Relaxed surfaces of AuCu17In9Ga9O36 (P3m1)

Miller indices refer to the conventional cell with roughly a = 9.4 Å, c = 11.6 Å. A slab's termination, or an adsorbate's site, needn't be the most stable one. Unless it was free, the lattice is the bulk crystal's, which may come from another functional.

A (10-10) slab (2 Au, 34 Cu, 18 Ga, 18 In and 72 O atoms), relaxed in r2SCAN with the first 66 atoms held:
144
Lattice="9.3983 0 0 0 11.5979 0 0 0 29.715" pbc="T T F"
O 3.134 1.145 11.715
O 6.264 1.145 11.715
O 0 1.163 11.693
Cu 0 3.003 11.693
Cu 3.133 2.995 11.727
Cu 6.266 2.995 11.727
O 0 4.846 11.693
O 3.131 4.848 11.698
O 6.268 4.848 11.698
Cu 4.699 8.596 12.529
O 1.558 6.759 12.592
O 4.699 6.767 12.569
O 7.84 6.759 12.592
Cu 1.525 8.6 12.573
Cu 7.873 8.6 12.573
O 1.536 10.439 12.58
O 4.699 10.423 12.567
O 7.862 10.439 12.58
In 0 0.023 13.504
Ga 0 5.788 13.507
Ga 3.113 5.843 13.49
Ga 6.285 5.843 13.49
In 3.113 11.521 13.49
In 6.285 11.521 13.49
O 4.699 0.985 14.406
O 1.586 1.145 14.396
O 7.812 1.145 14.396
Cu 1.596 2.995 14.389
Au 4.699 2.979 14.406
Cu 7.802 2.995 14.389
O 1.57 4.848 14.401
O 7.828 4.848 14.401
O 4.699 4.976 14.406
O 0 6.759 15.309
O 3.109 6.767 15.324
O 6.289 6.767 15.324
Cu 0 8.611 15.311
Cu 3.074 8.596 15.344
Cu 6.324 8.596 15.344
O 3.107 10.423 15.325
O 6.291 10.423 15.325
O 0 10.459 15.31
In 1.565 0.018 16.215
In 7.833 0.018 16.215
Ga 1.564 5.802 16.216
Ga 4.699 5.843 16.238
Ga 7.834 5.802 16.216
In 4.699 11.521 16.237
O 3.151 1.145 17.107
O 6.247 1.145 17.107
O 0 1.167 17.119
Cu 0 3.007 17.119
Cu 3.163 2.995 17.102
Cu 6.236 2.995 17.102
O 0 4.849 17.119
O 3.139 4.848 17.118
O 6.26 4.848 17.118
O 1.567 6.759 18.024
O 4.699 6.759 18.033
O 7.831 6.759 18.024
Cu 1.565 8.611 18.023
Cu 7.833 8.611 18.023
O 1.567 10.459 18.024
O 7.831 10.459 18.024
Cu 4.699 8.6 18.071
O 4.699 10.439 18.058
O 1.567 10.444 6.942
O 4.699 10.443 6.944
O 7.832 10.444 6.942
Cu 1.566 8.632 7.307
Cu 4.699 8.63 7.309
Cu 7.832 8.632 7.307
O 1.566 6.789 7.496
O 4.699 6.788 7.498
O 7.833 6.789 7.496
In 0 11.432 7.85
In 3.133 11.43 7.853
In 6.265 11.43 7.853
Ga 0 6.071 8.342
Ga 3.132 6.07 8.342
Ga 6.267 6.07 8.342
O 1.567 1.132 8.716
O 4.699 1.132 8.717
O 7.831 1.132 8.716
Cu 1.567 2.979 9.017
Cu 4.699 2.978 9.018
Cu 7.831 2.979 9.017
O 1.566 4.841 9.108
O 4.699 4.84 9.111
O 7.832 4.841 9.108
O 0 10.531 9.814
O 3.133 10.53 9.817
O 6.266 10.53 9.817
Cu 0 8.693 9.995
Cu 3.132 8.692 9.992
Cu 6.266 8.692 9.992
O 0 6.842 10.088
O 3.129 6.841 10.087
O 6.269 6.841 10.087
In 1.566 0.079 10.696
In 4.699 0.082 10.7
In 7.832 0.079 10.696
Ga 1.566 5.783 10.867
Ga 4.699 5.779 10.868
Ga 7.832 5.783 10.867
Ga 0 5.817 18.84
Ga 3.127 5.806 18.843
Ga 6.271 5.806 18.843
In 0 11.551 19.012
In 3.127 11.557 19.017
In 6.271 11.557 19.017
O 1.562 4.766 19.64
O 4.699 4.768 19.631
O 7.836 4.766 19.64
Cu 4.699 2.921 19.722
Cu 1.57 2.917 19.755
Cu 7.829 2.917 19.755
O 1.56 1.079 19.928
O 4.699 1.088 19.897
O 7.838 1.079 19.928
O 0 6.784 20.569
O 3.127 6.77 20.601
O 6.272 6.77 20.601
Cu 0 8.634 20.654
Cu 3.144 8.631 20.685
Cu 6.254 8.631 20.685
O 0 10.467 20.962
O 3.145 10.474 20.993
O 6.253 10.474 20.993
Ga 4.699 5.522 21.383
Ga 1.582 5.589 21.365
Ga 7.816 5.589 21.365
In 1.574 0.12 21.873
In 7.824 0.12 21.873
In 4.699 0.197 21.864
O 3.127 4.829 22.221
O 6.272 4.829 22.221
O 0 4.96 22.265
Cu 3.102 2.981 22.41
Cu 6.296 2.981 22.41
Au 0 2.943 22.548
O 3.118 1.163 22.762
O 6.28 1.163 22.762
O 0 0.933 22.938

A (10-10) slab (2 Au, 34 Cu, 18 Ga, 18 In and 72 O atoms), relaxed in r2SCAN with the first 66 atoms held:
144
Lattice="9.3983 0 0 0 11.5979 0 0 0 29.8164" pbc="T T F"
O 3.151 1.145 11.748
O 6.247 1.145 11.748
Cu 3.163 2.995 11.742
Cu 6.236 2.995 11.742
O 0 1.167 11.76
Cu 0 3.007 11.76
O 0 4.849 11.76
O 3.139 4.848 11.759
O 6.26 4.848 11.759
O 1.567 6.759 12.665
O 4.699 6.759 12.674
O 7.831 6.759 12.665
Cu 1.565 8.611 12.663
Cu 4.699 8.6 12.711
Cu 7.833 8.611 12.663
O 4.699 10.439 12.699
O 1.567 10.459 12.664
O 7.831 10.459 12.664
In 0 0.018 13.567
In 3.13 0.023 13.567
In 6.268 0.023 13.567
Ga 0 5.802 13.565
Ga 3.128 5.788 13.566
Ga 6.27 5.788 13.566
O 1.565 1.145 14.495
O 7.833 1.145 14.495
O 4.699 1.163 14.473
Cu 1.566 2.995 14.507
Cu 4.699 3.003 14.473
Cu 7.832 2.995 14.507
O 1.568 4.848 14.478
O 4.699 4.846 14.473
O 7.83 4.848 14.478
O 0 6.767 15.349
Cu 0 8.596 15.309
O 0 10.423 15.347
O 3.141 6.759 15.372
O 6.257 6.759 15.372
Cu 3.174 8.6 15.353
Cu 6.224 8.6 15.353
O 3.163 10.439 15.36
O 6.235 10.439 15.36
In 4.699 0.023 16.284
Ga 1.586 5.843 16.27
Ga 4.699 5.788 16.287
Ga 7.812 5.843 16.27
In 1.586 11.521 16.27
In 7.813 11.521 16.27
O 0 0.985 17.186
O 3.113 1.145 17.176
O 6.285 1.145 17.176
Au 0 2.979 17.186
Cu 3.103 2.995 17.169
Cu 6.295 2.995 17.169
O 3.129 4.848 17.181
O 6.269 4.848 17.181
O 0 4.976 17.186
O 1.59 6.767 18.104
O 4.699 6.759 18.089
O 7.808 6.767 18.104
Cu 1.625 8.596 18.124
Cu 4.699 8.611 18.091
Cu 7.773 8.596 18.124
O 1.592 10.423 18.105
O 7.806 10.423 18.105
O 4.699 10.459 18.09
O 4.699 10.427 6.933
O 1.531 10.432 6.979
O 7.867 10.432 6.979
Cu 1.518 8.623 7.348
Cu 4.699 8.628 7.292
Cu 7.88 8.623 7.348
O 4.699 6.807 7.537
O 1.552 6.787 7.556
O 7.846 6.787 7.556
In 3.119 11.351 7.895
In 6.279 11.351 7.895
In 0 11.458 7.917
Ga 0 6.045 8.422
Ga 3.125 6.117 8.403
Ga 6.273 6.117 8.403
O 4.699 0.956 8.774
O 1.586 1.118 8.77
O 7.813 1.118 8.77
Au 4.699 2.955 9.046
Cu 1.592 2.974 9.073
Cu 7.806 2.974 9.073
O 1.567 4.844 9.178
O 7.832 4.844 9.178
O 4.699 4.961 9.183
O 0 10.536 9.877
O 3.109 10.502 9.885
O 6.289 10.502 9.885
Cu 0 8.696 10.052
Cu 3.076 8.685 10.092
Cu 6.322 8.685 10.092
O 0 6.846 10.156
O 3.117 6.852 10.165
O 6.282 6.852 10.165
In 1.566 0.082 10.763
In 7.832 0.082 10.763
In 4.699 11.586 10.788
Ga 1.565 5.787 10.94
Ga 7.833 5.787 10.94
Ga 4.699 5.825 10.961
Ga 3.137 5.81 18.914
Ga 6.262 5.81 18.914
Ga 0 5.862 18.936
In 0 11.462 19.107
In 3.134 11.556 19.081
In 6.264 11.556 19.081
O 1.56 4.767 19.696
O 4.699 4.762 19.695
O 7.839 4.767 19.696
Cu 1.533 2.91 19.787
Cu 4.699 2.918 19.802
Cu 7.865 2.91 19.787
O 1.547 1.067 19.963
O 4.699 1.086 19.975
O 7.851 1.067 19.963
O 0 6.771 20.687
O 3.138 6.761 20.679
O 6.26 6.761 20.679
Cu 0 8.625 20.796
Cu 3.137 8.627 20.762
Cu 6.262 8.627 20.762
O 0 10.465 21.095
O 3.131 10.477 21.061
O 6.267 10.477 21.061
Ga 1.572 5.526 21.445
Ga 4.699 5.543 21.441
Ga 7.826 5.526 21.445
In 1.569 0.179 21.934
In 4.699 0.16 21.933
In 7.829 0.179 21.934
O 0 4.816 22.288
O 3.137 4.811 22.288
O 6.261 4.811 22.288
Cu 0 2.974 22.472
Cu 3.141 2.969 22.477
Cu 6.257 2.969 22.477
O 0 1.163 22.843
O 3.138 1.157 22.844
O 6.26 1.157 22.844
